Relaxed structures from a DFT study of Cu at the Σ9 (221)[1-10] symmetric tilt grain boundary in fcc Rh

They can include metastable forms and reference structures, such as a clean host or a free molecule. Learned potentials proposed many of the starting structures, and made any amorphous part.

A periodic cell (CuRh151), relaxed in r2SCAN with the first 24 atoms held:
152
Lattice="5.3749 8.0623 0 -5.3749 8.0623 0 0 0 24.6096" pbc="T T T"
Rh 0.672 2.05 0.546
Rh -2.016 10.112 0.546
Rh 0.672 10.112 0.546
Rh 3.359 10.112 0.546
Rh -0.672 4.211 1.101
Rh 2.016 4.21 1.101
Rh -0.672 12.273 1.101
Rh 2.016 12.273 1.101
Rh -2.016 6.545 1.684
Rh 0.672 6.545 1.684
Rh 3.359 6.545 1.684
Rh 0.672 14.607 1.684
Rh -0.672 2.514 22.925
Rh -3.359 10.576 22.925
Rh -0.672 10.576 22.925
Rh 2.016 10.576 22.925
Rh -4.703 8.241 23.508
Rh -2.016 8.241 23.508
Rh 0.672 8.241 23.508
Rh 3.359 8.241 23.508
Rh -3.359 6.081 24.064
Rh -0.672 6.081 24.064
Rh 2.016 6.081 24.064
Rh -0.672 14.143 24.064
Rh -3.36 8.73 2.366
Rh -0.673 8.729 2.366
Rh 2.014 8.731 2.366
Rh 4.702 8.729 2.366
Rh 0.671 2.92 3.013
Rh -2.015 10.983 3.014
Rh 0.67 10.983 3.014
Rh 3.359 10.982 3.013
Rh -3.36 5.166 3.609
Rh -0.672 5.166 3.61
Rh 2.016 5.167 3.609
Rh -0.672 13.229 3.618
Rh -4.704 7.39 4.246
Rh -2.018 7.389 4.247
Rh 0.671 7.39 4.248
Rh 3.357 7.39 4.246
Rh -0.673 1.568 4.905
Rh -3.36 9.631 4.902
Rh -0.673 9.628 4.905
Rh 2.014 9.631 4.902
Rh -2.015 3.829 5.519
Rh 0.672 3.829 5.519
Rh -2.019 11.884 5.526
Rh 0.676 11.884 5.526
Rh -3.361 6.049 6.155
Rh -0.672 6.049 6.154
Rh 2.017 6.049 6.155
Rh -0.672 14.104 6.151
Rh -4.707 8.269 6.788
Rh -2.018 8.27 6.788
Rh 0.672 8.27 6.788
Rh 3.361 8.269 6.788
Rh -0.672 2.465 7.403
Rh -3.36 10.529 7.402
Rh -0.672 10.528 7.408
Rh 2.016 10.53 7.402
Rh -2.014 4.708 8.061
Rh 0.671 4.709 8.061
Rh -2.017 12.769 8.065
Rh 0.674 12.769 8.066
Rh -3.365 6.936 8.701
Rh -0.672 6.932 8.698
Rh 2.02 6.935 8.701
Rh -0.672 14.993 8.69
Rh 0.669 1.122 9.29
Rh -2.018 9.178 9.297
Rh 0.675 9.178 9.297
Rh 3.361 9.185 9.29
Rh -0.672 3.361 9.944
Rh 2.018 3.369 9.95
Rh -0.672 11.431 9.941
Rh 2.013 11.432 9.95
Rh -2.021 5.551 10.621
Rh 0.675 5.551 10.621
Rh 3.357 5.563 10.624
Rh 0.672 13.626 10.624
Rh -3.367 7.89 11.206
Rh -0.672 7.892 11.209
Rh 2.024 7.89 11.207
Cu 4.702 7.86 11.161
Rh 0.636 1.961 11.762
Rh -2.021 10.047 11.758
Rh 0.675 10.047 11.757
Rh 3.392 10.025 11.762
Rh -3.362 6.013 12.849
Rh -0.675 6.014 12.846
Rh 2.011 6.012 12.848
Rh -0.676 14.076 12.827
Rh -2.018 3.856 13.399
Rh 0.669 3.855 13.399
Rh -2.021 11.916 13.403
Rh 0.674 11.917 13.402
Rh -0.676 1.532 14.006
Rh -3.366 9.583 13.979
Rh -0.675 9.582 13.981
Rh 2.014 9.583 13.979
Rh -4.709 7.398 14.659
Rh -2.018 7.398 14.664
Rh 0.671 7.397 14.665
Rh 3.362 7.398 14.659
Rh -3.365 5.148 15.318
Rh -0.673 5.14 15.302
Rh 2.018 5.148 15.318
Rh -0.673 13.208 15.311
Rh 0.673 2.901 15.916
Rh -2.017 10.959 15.913
Rh 0.67 10.96 15.913
Rh 3.355 10.963 15.916
Rh -3.36 8.735 16.544
Rh -0.673 8.736 16.545
Rh 2.014 8.735 16.544
Rh 4.702 8.736 16.547
Rh -2.015 6.495 17.204
Rh 0.669 6.495 17.204
Rh 3.358 6.497 17.205
Rh 0.671 14.56 17.205
Rh -0.675 4.236 17.82
Rh 2.013 4.236 17.821
Rh -0.674 12.298 17.817
Rh 2.013 12.298 17.82
Rh 0.67 2.017 18.455
Rh -2.018 10.078 18.454
Rh 0.67 10.078 18.454
Rh 3.357 10.079 18.455
Rh -3.36 7.861 19.089
Rh -0.672 7.86 19.088
Rh 2.015 7.861 19.089
Rh 4.703 7.86 19.089
Rh -2.018 5.6 19.702
Rh 0.67 5.6 19.702
Rh 3.358 5.6 19.702
Rh 0.669 13.663 19.702
Rh -0.674 3.36 20.364
Rh 2.013 3.36 20.363
Rh -0.674 11.422 20.362
Rh 2.013 11.423 20.363
Rh 0.671 1.136 20.996
Rh -2.017 9.198 20.996
Rh 0.67 9.198 20.996
Rh 3.358 9.198 20.996
Rh -3.361 6.95 21.595
Rh -0.673 6.95 21.594
Rh 2.014 6.95 21.595
Rh -0.673 15.013 21.596
Rh -2.017 4.7 22.243
Rh 0.671 4.7 22.243
Rh -2.017 12.762 22.243
Rh 0.67 12.762 22.243

A periodic cell (CuRh151), relaxed in r2SCAN with the first 24 atoms held:
152
Lattice="5.3749 8.0623 0 -5.3749 8.0623 0 0 0 24.6096" pbc="T T T"
Rh 0.672 2.05 0.546
Rh -2.016 10.112 0.546
Rh 0.672 10.112 0.546
Rh 3.359 10.112 0.546
Rh -0.672 4.211 1.101
Rh 2.016 4.21 1.101
Rh -0.672 12.273 1.101
Rh 2.016 12.273 1.101
Rh -2.016 6.545 1.684
Rh 0.672 6.545 1.684
Rh 3.359 6.545 1.684
Rh 0.672 14.607 1.684
Rh -0.672 2.514 22.925
Rh -3.359 10.576 22.925
Rh -0.672 10.576 22.925
Rh 2.016 10.576 22.925
Rh -4.703 8.241 23.508
Rh -2.016 8.241 23.508
Rh 0.672 8.241 23.508
Rh 3.359 8.241 23.508
Rh -3.359 6.081 24.064
Rh -0.672 6.081 24.064
Rh 2.016 6.081 24.064
Rh -0.672 14.143 24.064
Rh -3.361 8.73 2.365
Rh -0.673 8.73 2.365
Rh 2.014 8.73 2.366
Rh 4.702 8.729 2.366
Rh 0.67 2.919 3.011
Rh -2.016 10.982 3.014
Rh 0.672 10.982 3.011
Rh 3.358 10.98 3.012
Rh -3.362 5.163 3.614
Rh -0.67 5.163 3.614
Rh 2.016 5.169 3.609
Rh -0.673 13.231 3.609
Rh -4.704 7.393 4.25
Rh -2.017 7.39 4.247
Rh 0.669 7.393 4.249
Rh 3.357 7.391 4.248
Rh -0.672 1.568 4.906
Rh -3.358 9.635 4.906
Rh -0.675 9.635 4.906
Rh 2.013 9.631 4.906
Rh -2.015 3.83 5.521
Rh 0.671 3.83 5.517
Rh -2.016 11.894 5.517
Rh 0.673 11.892 5.516
Rh -3.358 6.051 6.155
Rh -0.674 6.052 6.155
Rh 2.014 6.051 6.155
Rh -0.672 14.114 6.155
Rh -4.697 8.273 6.791
Rh -2.018 8.274 6.79
Rh 0.661 8.274 6.792
Rh 3.357 8.271 6.789
Rh -0.67 2.467 7.403
Rh -3.362 10.54 7.403
Rh -0.668 10.539 7.402
Rh 2.015 10.529 7.403
Rh -2.016 4.709 8.059
Rh 0.669 4.709 8.056
Rh -2.016 12.764 8.058
Rh 0.674 12.771 8.056
Rh -3.357 6.939 8.7
Rh -0.677 6.938 8.7
Rh 2.011 6.928 8.701
Rh -0.67 14.991 8.701
Cu -2.016 9.192 9.249
Rh 0.677 1.112 9.293
Rh 0.666 9.175 9.293
Rh 3.359 9.177 9.294
Rh -0.67 3.368 9.936
Rh 2.016 3.359 9.939
Rh -0.673 11.422 9.938
Rh 2.013 11.431 9.936
Rh 0.675 5.547 10.621
Rh 3.357 5.549 10.622
Rh -2.017 5.556 10.616
Rh 0.665 13.61 10.621
Rh -3.337 7.895 11.188
Rh -0.696 7.895 11.189
Rh 2.014 7.887 11.207
Rh 4.703 7.887 11.206
Rh -2.017 10.047 11.713
Rh 0.672 1.98 11.754
Rh 0.667 10.042 11.754
Rh 3.357 10.049 11.757
Rh -3.368 6.023 12.843
Rh -0.67 6.022 12.843
Rh 2.015 6.012 12.849
Rh -0.678 14.075 12.849
Rh -2.017 3.874 13.389
Rh 0.673 3.853 13.401
Rh -2.017 11.902 13.403
Rh 0.667 11.916 13.401
Rh -0.676 1.521 13.98
Rh -3.36 9.58 13.98
Rh -0.68 9.58 13.98
Rh 2.011 9.582 13.98
Rh -4.707 7.396 14.668
Rh -2.017 7.396 14.663
Rh 0.672 7.397 14.668
Rh 3.358 7.397 14.664
Rh -3.362 5.146 15.312
Rh -0.671 5.147 15.311
Rh 2.016 5.144 15.314
Rh -0.675 13.206 15.315
Rh 0.669 2.898 15.911
Rh -2.017 10.957 15.91
Rh 0.671 10.96 15.911
Rh 3.358 10.962 15.908
Rh -3.361 8.736 16.545
Rh -0.672 8.736 16.546
Rh 2.015 8.737 16.544
Rh 4.702 8.737 16.545
Rh -2.016 6.496 17.205
Rh 0.671 6.496 17.206
Rh 3.358 6.496 17.205
Rh 0.671 14.558 17.206
Rh -0.675 4.235 17.818
Rh 2.013 4.234 17.82
Rh -0.675 12.297 17.82
Rh 2.012 12.298 17.819
Rh 0.67 2.017 18.454
Rh -2.017 10.078 18.454
Rh 0.671 10.079 18.454
Rh 3.358 10.08 18.453
Rh -3.36 7.86 19.088
Rh -0.672 7.86 19.088
Rh 2.015 7.861 19.088
Rh 4.703 7.861 19.088
Rh -2.018 5.599 19.702
Rh 0.67 5.599 19.702
Rh 3.357 5.599 19.702
Rh 0.669 13.662 19.702
Rh -0.674 3.36 20.362
Rh 2.013 3.36 20.363
Rh -0.674 11.422 20.363
Rh 2.013 11.422 20.363
Rh 0.67 1.135 20.996
Rh -2.017 9.198 20.996
Rh 0.671 9.198 20.996
Rh 3.358 9.198 20.996
Rh 2.014 6.95 21.595
Rh -3.361 6.95 21.595
Rh -0.673 6.95 21.595
Rh -0.674 15.012 21.595
Rh -2.017 4.7 22.243
Rh 0.67 4.7 22.243
Rh -2.017 12.762 22.244
Rh 0.67 12.762 22.244

A periodic cell (CuRh151), relaxed in r2SCAN with the first 24 atoms held:
152
Lattice="5.3749 8.0623 0 -5.3749 8.0623 0 0 0 24.6096" pbc="T T T"
Rh 0.672 2.05 0.546
Rh -2.016 10.112 0.546
Rh 0.672 10.112 0.546
Rh 3.359 10.112 0.546
Rh -0.672 4.211 1.101
Rh 2.016 4.21 1.101
Rh -0.672 12.273 1.101
Rh 2.016 12.273 1.101
Rh -2.016 6.545 1.684
Rh 0.672 6.545 1.684
Rh 3.359 6.545 1.684
Rh 0.672 14.607 1.684
Rh -0.672 2.514 22.925
Rh -3.359 10.576 22.925
Rh -0.672 10.576 22.925
Rh 2.016 10.576 22.925
Rh -4.703 8.241 23.508
Rh -2.016 8.241 23.508
Rh 0.672 8.241 23.508
Rh 3.359 8.241 23.508
Rh -3.359 6.081 24.064
Rh -0.672 6.081 24.064
Rh 2.016 6.081 24.064
Rh -0.672 14.143 24.064
Rh -3.36 8.731 2.369
Rh -0.672 8.731 2.368
Rh 2.014 8.731 2.366
Rh 4.702 8.731 2.366
Rh 0.671 2.922 3.014
Rh -2.016 10.985 3.015
Rh 0.671 10.984 3.014
Rh 3.359 10.985 3.014
Rh -3.359 5.172 3.613
Rh -0.673 5.172 3.613
Rh 2.016 5.169 3.611
Rh -0.673 13.232 3.611
Rh -4.705 7.393 4.25
Rh 3.358 7.394 4.247
Rh -2.017 7.398 4.259
Rh 0.67 7.393 4.25
Rh -0.673 1.572 4.906
Rh -3.36 9.636 4.908
Rh -0.673 9.636 4.908
Rh 2.014 9.635 4.906
Rh -2.015 3.831 5.522
Rh 0.672 3.832 5.52
Rh -2.015 11.893 5.525
Rh 0.672 11.894 5.52
Rh -3.364 6.05 6.162
Rh -0.669 6.049 6.162
Rh 2.015 6.054 6.154
Rh -0.674 14.117 6.154
Rh -4.705 8.275 6.791
Rh -2.017 8.275 6.794
Rh 0.67 8.275 6.79
Rh 3.357 8.275 6.787
Rh -0.671 2.471 7.405
Rh -3.358 10.537 7.412
Rh -0.673 10.537 7.412
Rh 2.015 10.533 7.405
Rh -2.016 4.715 8.061
Rh 0.673 4.712 8.062
Rh -2.016 12.775 8.066
Rh 0.67 12.775 8.061
Rh -3.359 6.939 8.707
Rh -0.674 6.939 8.707
Rh 2.015 6.938 8.7
Rh -0.674 14.999 8.7
Rh 0.68 1.123 9.302
Rh -2.017 9.181 9.301
Rh 0.662 9.185 9.302
Rh 3.359 9.184 9.294
Rh -0.671 3.377 9.938
Rh 2.012 11.439 9.938
Rh 2.01 3.376 9.953
Rh -0.668 11.44 9.952
Rh -2.017 5.566 10.624
Rh 0.668 5.567 10.622
Rh 3.357 5.555 10.626
Rh 0.672 13.63 10.622
Rh -3.364 7.906 11.22
Rh -0.67 7.905 11.217
Rh 2.015 7.899 11.214
Rh 4.701 7.898 11.213
Cu -2.018 10.067 11.738
Rh 0.666 1.994 11.754
Rh 0.671 10.056 11.754
Rh 3.357 10.062 11.756
Rh -3.362 6.011 12.85
Rh -0.676 6.011 12.849
Rh 2.01 6.017 12.849
Rh -0.673 14.079 12.85
Rh -2.018 3.854 13.41
Rh 0.669 3.853 13.406
Rh -2.018 11.91 13.384
Rh 0.671 11.915 13.406
Rh -0.673 1.509 13.98
Rh -3.349 9.574 13.957
Rh -0.692 9.574 13.956
Rh 2.008 9.571 13.979
Rh -4.705 7.393 14.664
Rh -2.018 7.396 14.662
Rh 0.669 7.394 14.664
Rh 3.357 7.392 14.668
Rh -3.36 5.141 15.315
Rh -0.674 5.141 15.315
Rh 2.015 5.139 15.308
Rh -0.673 13.201 15.308
Rh 0.67 2.888 15.908
Rh -2.017 10.948 15.884
Rh 0.67 10.95 15.907
Rh 3.357 10.953 15.912
Rh -3.362 8.732 16.542
Rh -0.672 8.732 16.543
Rh 2.014 8.731 16.546
Rh 4.702 8.731 16.545
Rh -2.017 6.493 17.204
Rh 0.674 6.489 17.201
Rh 3.358 6.489 17.204
Rh 0.668 14.551 17.202
Rh -0.674 4.229 17.817
Rh 2.014 4.229 17.815
Rh -0.677 12.29 17.815
Rh 2.011 12.291 17.817
Rh -2.018 10.077 18.448
Rh 0.671 2.013 18.453
Rh 0.669 10.075 18.453
Rh 3.357 10.074 18.454
Rh -3.36 7.858 19.084
Rh -0.673 7.858 19.084
Rh 2.015 7.857 19.088
Rh 4.702 7.856 19.088
Rh -2.018 5.596 19.698
Rh 0.67 5.596 19.7
Rh 3.357 5.595 19.7
Rh 0.669 13.658 19.7
Rh -0.674 3.357 20.362
Rh 2.013 3.357 20.361
Rh -0.674 11.419 20.361
Rh 2.013 11.419 20.362
Rh 0.67 1.133 20.996
Rh -2.017 9.196 20.995
Rh 0.67 9.195 20.996
Rh 3.358 9.195 20.995
Rh -3.361 6.948 21.592
Rh -0.674 6.948 21.592
Rh 2.014 6.948 21.594
Rh -0.673 15.01 21.594
Rh -2.017 4.699 22.241
Rh 0.67 4.699 22.242
Rh -2.017 12.761 22.242
Rh 0.67 12.761 22.243

A periodic cell (CuRh151), relaxed in r2SCAN with the first 24 atoms held:
152
Lattice="5.3749 8.0623 0 -5.3749 8.0623 0 0 0 24.6096" pbc="T T T"
Rh 0.672 2.05 0.546
Rh -2.016 10.112 0.546
Rh 0.672 10.112 0.546
Rh 3.359 10.112 0.546
Rh -0.672 4.211 1.101
Rh 2.016 4.21 1.101
Rh -0.672 12.273 1.101
Rh 2.016 12.273 1.101
Rh -2.016 6.545 1.684
Rh 0.672 6.545 1.684
Rh 3.359 6.545 1.684
Rh 0.672 14.607 1.684
Rh -0.672 2.514 22.925
Rh -3.359 10.576 22.925
Rh -0.672 10.576 22.925
Rh 2.016 10.576 22.925
Rh -4.703 8.241 23.508
Rh -2.016 8.241 23.508
Rh 0.672 8.241 23.508
Rh 3.359 8.241 23.508
Rh -3.359 6.081 24.064
Rh -0.672 6.081 24.064
Rh 2.016 6.081 24.064
Rh -0.672 14.143 24.064
Rh -3.361 8.728 2.362
Rh -0.673 8.727 2.364
Rh 2.015 8.728 2.362
Rh 4.702 8.729 2.365
Rh 0.671 2.921 3.011
Rh -2.021 10.977 3.017
Rh 0.677 10.977 3.016
Rh 3.359 10.983 3.011
Rh -3.36 5.168 3.611
Rh -0.672 5.166 3.61
Rh 2.016 5.168 3.611
Rh -0.672 13.228 3.611
Rh -4.705 7.392 4.248
Rh -2.017 7.39 4.247
Rh 0.671 7.39 4.247
Rh 3.358 7.391 4.247
Rh -0.673 1.565 4.903
Rh -3.361 9.629 4.902
Rh -0.673 9.632 4.904
Rh 2.015 9.63 4.902
Rh -2.016 3.828 5.52
Rh 0.673 3.828 5.52
Rh -2.013 11.892 5.52
Rh 0.67 11.892 5.519
Rh -0.672 6.047 6.153
Rh -3.368 6.052 6.157
Rh 2.023 6.052 6.157
Rh -0.673 14.118 6.157
Rh -4.702 8.275 6.79
Rh -2.018 8.269 6.786
Rh 0.672 8.269 6.786
Rh 3.355 8.275 6.79
Rh -0.672 2.456 7.403
Rh -3.357 10.528 7.401
Rh -0.672 10.532 7.402
Rh 2.014 10.529 7.401
Rh -2.018 4.704 8.059
Rh 0.675 4.703 8.059
Rh -2.013 12.777 8.057
Rh 0.668 12.777 8.057
Rh -3.356 6.927 8.698
Rh -0.672 6.929 8.695
Rh 2.012 6.927 8.699
Cu -0.672 14.989 8.704
Rh 0.67 1.103 9.29
Rh -2.016 9.179 9.289
Rh 0.674 9.179 9.288
Rh 3.362 9.166 9.29
Rh -0.672 3.365 9.936
Rh 2.015 3.365 9.937
Rh -0.672 11.439 9.936
Rh 2.016 11.428 9.938
Rh -2.017 5.546 10.622
Rh 0.671 5.545 10.623
Rh 3.364 5.552 10.618
Rh 0.666 13.616 10.617
Rh -3.363 7.888 11.196
Rh -0.672 7.889 11.2
Rh 2.02 7.888 11.196
Rh 4.703 7.893 11.203
Rh 0.669 1.988 11.754
Rh -2.017 10.048 11.754
Rh 0.67 10.048 11.754
Rh 3.359 10.051 11.754
Rh -3.363 6.018 12.846
Rh -0.675 6.018 12.848
Rh 2.013 6.018 12.846
Rh -0.675 14.08 12.836
Rh -2.017 3.86 13.4
Rh 0.67 3.859 13.4
Rh -2.017 11.92 13.399
Rh 0.67 11.919 13.4
Rh -0.676 1.518 13.981
Rh -3.363 9.581 13.982
Rh -0.676 9.58 13.981
Rh 2.011 9.581 13.982
Rh -4.705 7.398 14.666
Rh -2.019 7.396 14.665
Rh 0.672 7.397 14.666
Rh 3.358 7.398 14.667
Rh -3.362 5.146 15.313
Rh -0.673 5.146 15.314
Rh 2.015 5.146 15.314
Rh -0.673 13.21 15.309
Rh 0.67 2.898 15.911
Rh -2.017 10.961 15.911
Rh 0.67 10.961 15.911
Rh 3.358 10.96 15.911
Rh -3.359 8.737 16.546
Rh -0.673 8.736 16.545
Rh 2.014 8.737 16.546
Rh 4.702 8.736 16.547
Rh -2.016 6.497 17.206
Rh 0.671 6.497 17.206
Rh 3.359 6.497 17.206
Rh 0.671 14.559 17.206
Rh -0.675 4.235 17.82
Rh 2.012 4.235 17.819
Rh -0.675 12.299 17.817
Rh 2.013 12.298 17.819
Rh 0.67 2.017 18.455
Rh -2.018 10.08 18.453
Rh 0.671 10.08 18.454
Rh 3.358 10.079 18.455
Rh -3.359 7.861 19.088
Rh -0.672 7.861 19.088
Rh 2.015 7.861 19.089
Rh 4.703 7.861 19.088
Rh -2.018 5.6 19.702
Rh 0.669 5.6 19.702
Rh 3.357 5.6 19.702
Rh 0.669 13.662 19.702
Rh -0.674 3.36 20.363
Rh 2.014 3.36 20.363
Rh -0.674 11.423 20.362
Rh 2.013 11.422 20.363
Rh 0.671 1.136 20.997
Rh -2.017 9.198 20.996
Rh 0.67 9.198 20.996
Rh 3.358 9.198 20.997
Rh 2.014 6.95 21.595
Rh -3.361 6.95 21.595
Rh -0.673 6.951 21.595
Rh -0.673 15.013 21.595
Rh -2.017 4.7 22.243
Rh 0.671 4.7 22.243
Rh -2.017 12.763 22.244
Rh 0.67 12.763 22.244

A periodic cell (CuRh151), relaxed in r2SCAN with the first 24 atoms held:
152
Lattice="5.3749 8.0623 0 -5.3749 8.0623 0 0 0 24.6096" pbc="T T T"
Rh 0.672 2.05 0.546
Rh -2.016 10.112 0.546
Rh 0.672 10.112 0.546
Rh 3.359 10.112 0.546
Rh -0.672 4.211 1.101
Rh 2.016 4.21 1.101
Rh -0.672 12.273 1.101
Rh 2.016 12.273 1.101
Rh -2.016 6.545 1.684
Rh 0.672 6.545 1.684
Rh 3.359 6.545 1.684
Rh 0.672 14.607 1.684
Rh -0.672 2.514 22.925
Rh -3.359 10.576 22.925
Rh -0.672 10.576 22.925
Rh 2.016 10.576 22.925
Rh -4.703 8.241 23.508
Rh -2.016 8.241 23.508
Rh 0.672 8.241 23.508
Rh 3.359 8.241 23.508
Rh -3.359 6.081 24.064
Rh -0.672 6.081 24.064
Rh 2.016 6.081 24.064
Rh -0.672 14.143 24.064
Rh -3.361 8.728 2.367
Rh -0.673 8.732 2.376
Rh 2.015 8.728 2.366
Rh 4.702 8.729 2.365
Rh 0.671 2.919 3.013
Rh -2.017 10.982 3.012
Rh 0.672 10.983 3.012
Rh 3.358 10.982 3.013
Rh -3.361 5.166 3.609
Rh -0.673 5.165 3.608
Rh 2.016 5.166 3.609
Rh -0.673 13.226 3.614
Rh -4.706 7.389 4.247
Rh 3.359 7.39 4.247
Rh -2.023 7.383 4.252
Rh 0.676 7.383 4.252
Rh -0.673 1.568 4.903
Rh -3.36 9.631 4.905
Rh -0.673 9.625 4.897
Rh 2.013 9.632 4.905
Rh -2.016 3.828 5.52
Rh 0.672 3.828 5.521
Rh -2.013 11.888 5.524
Rh 0.67 11.888 5.524
Rh -3.364 6.045 6.157
Rh 2.019 6.045 6.157
Rh -0.672 6.051 6.152
Rh -0.673 14.107 6.155
Rh -4.705 8.269 6.787
Rh -2.017 8.271 6.788
Rh 0.67 8.271 6.788
Rh 3.358 8.269 6.787
Rh -0.672 2.464 7.402
Rh -3.357 10.532 7.405
Rh -0.673 10.526 7.403
Rh 2.011 10.532 7.405
Rh -2.014 4.711 8.056
Rh 0.671 4.711 8.056
Rh -2.015 12.764 8.073
Rh 0.671 12.765 8.073
Rh -3.358 6.932 8.697
Rh -0.673 6.932 8.698
Rh 2.013 6.932 8.697
Rh -0.673 14.983 8.7
Rh 0.673 1.111 9.294
Rh -2.014 9.191 9.288
Rh 0.668 9.191 9.289
Rh 3.357 9.173 9.294
Rh -0.673 3.369 9.94
Rh 1.993 3.367 9.935
Rh 2.037 11.43 9.934
Cu -0.672 11.434 9.954
Rh -2.02 5.553 10.622
Rh 0.675 5.553 10.622
Rh 3.363 5.554 10.62
Rh 0.666 13.617 10.619
Rh -3.358 7.886 11.203
Rh -0.672 7.905 11.201
Rh 2.013 7.887 11.204
Rh 4.702 7.892 11.21
Rh -2.017 10.054 11.745
Rh 0.669 10.056 11.744
Rh 0.673 1.986 11.758
Rh 3.354 10.05 11.758
Rh -3.362 6.014 12.85
Rh -0.675 6.021 12.844
Rh -0.675 14.075 12.845
Rh 2.013 6.014 12.85
Rh -2.017 3.861 13.397
Rh 0.671 3.86 13.397
Rh -2.018 11.92 13.401
Rh 0.671 11.92 13.402
Rh -0.676 1.52 13.985
Rh -3.356 9.583 13.977
Rh -0.676 9.579 13.97
Rh 2.004 9.584 13.977
Rh -4.705 7.397 14.665
Rh -2.017 7.398 14.665
Rh 0.671 7.398 14.666
Rh 3.358 7.397 14.665
Rh -3.359 5.148 15.317
Rh -0.673 5.147 15.312
Rh 2.014 5.148 15.317
Rh -0.673 13.21 15.313
Rh 0.672 2.897 15.907
Rh -2.017 10.962 15.911
Rh 0.669 10.963 15.911
Rh 3.356 10.959 15.908
Rh -3.36 8.738 16.544
Rh -0.672 8.738 16.543
Rh 2.015 8.738 16.544
Rh 4.702 8.737 16.544
Rh -2.016 6.498 17.206
Rh 0.671 6.498 17.206
Rh 3.358 6.498 17.207
Rh 0.672 14.56 17.207
Rh -0.675 4.235 17.817
Rh 2.013 4.235 17.82
Rh -0.675 12.298 17.819
Rh 2.013 12.298 17.82
Rh 0.671 2.017 18.453
Rh -2.017 10.08 18.454
Rh 0.67 10.08 18.454
Rh 3.358 10.08 18.453
Rh -3.359 7.861 19.088
Rh -0.672 7.861 19.086
Rh 2.015 7.862 19.088
Rh 4.703 7.861 19.088
Rh -2.018 5.6 19.701
Rh 0.67 5.6 19.701
Rh 3.357 5.6 19.702
Rh 0.67 13.662 19.702
Rh -0.674 3.36 20.362
Rh 2.013 3.36 20.363
Rh -0.674 11.423 20.363
Rh 2.013 11.423 20.363
Rh 0.671 1.136 20.996
Rh -2.017 9.198 20.996
Rh 0.671 9.198 20.996
Rh 3.358 9.198 20.996
Rh -3.361 6.95 21.595
Rh -0.673 6.951 21.594
Rh 2.014 6.95 21.595
Rh -0.673 15.012 21.595
Rh -2.017 4.7 22.243
Rh 0.67 4.7 22.243
Rh -2.017 12.762 22.243
Rh 0.67 12.762 22.243
